Relaxed crystal structures

Nb6ReRh (Pm-3), relaxed in r2SCAN:
{"group": "Pm-3", "cell": {"a": 5.159}, "sites": [["Nb", "6f", 0.2482, 0, 0.5], ["Re", "1a", 0, 0, 0], ["Rh", "1b", 0.5, 0.5, 0.5]]}

Nb6RhAu (Pm-3), relaxed in r2SCAN:
{"group": "Pm-3", "cell": {"a": 5.182}, "sites": [["Nb", "6f", 0.2546, 0, 0.5], ["Au", "1a", 0, 0, 0], ["Rh", "1b", 0.5, 0.5, 0.5]]}

Nb2ReRh (Fm-3m), relaxed in r2SCAN:
{"group": "Fm-3m", "cell": {"a": 6.371}, "sites": [["Nb", "8c", 0.25, 0.25, 0.25], ["Re", "4a", 0, 0, 0], ["Rh", "4b", 0.5, 0.5, 0.5]]}

Nb2ReRu (Fm-3m), relaxed in r2SCAN:
{"group": "Fm-3m", "cell": {"a": 6.351}, "sites": [["Nb", "8c", 0.25, 0.25, 0.25], ["Re", "4a", 0, 0, 0], ["Ru", "4b", 0.5, 0.5, 0.5]]}

NbRh (P4/mmm), relaxed in r2SCAN:
{"group": "P4/mmm", "cell": {"a": 2.849, "c": 3.851}, "sites": [["Nb", "1a", 0, 0, 0], ["Rh", "1d", 0.5, 0.5, 0.5]]}

Nb4ReRu3 (Im-3m), relaxed in r2SCAN:
{"group": "Im-3m", "cell": {"a": 6.333}, "sites": [["Nb", "8c", 0.25, 0.25, 0.25], ["Re", "2a", 0, 0, 0], ["Ru", "6b", 0, 0.5, 0.5]]}

NbMo3Re4 (Im-3m), relaxed in r2SCAN:
{"group": "Im-3m", "cell": {"a": 6.278}, "sites": [["Re", "8c", 0.25, 0.25, 0.25], ["Nb", "2a", 0, 0, 0], ["Mo", "6b", 0, 0.5, 0.5]]}

Mo6ReRh (Pm-3), relaxed in r2SCAN:
{"group": "Pm-3", "cell": {"a": 4.973}, "sites": [["Mo", "6f", 0.2486, 0, 0.5], ["Re", "1a", 0, 0, 0], ["Rh", "1b", 0.5, 0.5, 0.5]]}

Nb2ReOs (Fm-3m), relaxed in PBE0:
{"group": "Fm-3m", "cell": {"a": 6.342}, "sites": [["Nb", "8c", 0.25, 0.25, 0.25], ["Re", "4a", 0, 0, 0], ["Os", "4b", 0.5, 0.5, 0.5]]}

Nb3ReRu2 (P-3m1), relaxed in r2SCAN:
{"group": "P-3m1", "cell": {"a": 4.483, "c": 5.489}, "sites": [["Re", "1a", 0, 0, 0], ["Ru", "2d", "1/3", "2/3", 0.3436], ["Nb", "1b", 0, 0, 0.5], ["Nb", "2d", "1/3", "2/3", 0.841]]}

Nb3ReOs2 (P-3m1), no spin, relaxed in r2SCAN:
{"group": "P-3m1", "cell": {"a": 4.496, "c": 5.504}, "sites": [["Re", "1a", 0, 0, 0], ["Os", "2d", "1/3", "2/3", 0.3383], ["Nb", "1b", 0, 0, 0.5], ["Nb", "2d", "1/3", "2/3", 0.8386]]}

Nb4ReOs3 (Im-3m), relaxed in PBE0:
{"group": "Im-3m", "cell": {"a": 6.329}, "sites": [["Nb", "8c", 0.25, 0.25, 0.25], ["Re", "2a", 0, 0, 0], ["Os", "6b", 0, 0.5, 0.5]]}

Nb3ReOs2 (P-3m1), relaxed in r2SCAN:
{"group": "P-3m1", "cell": {"a": 4.496, "c": 5.504}, "sites": [["Re", "1a", 0, 0, 0], ["Os", "2d", "1/3", "2/3", 0.3383], ["Nb", "1b", 0, 0, 0.5], ["Nb", "2d", "1/3", "2/3", 0.8386]]}
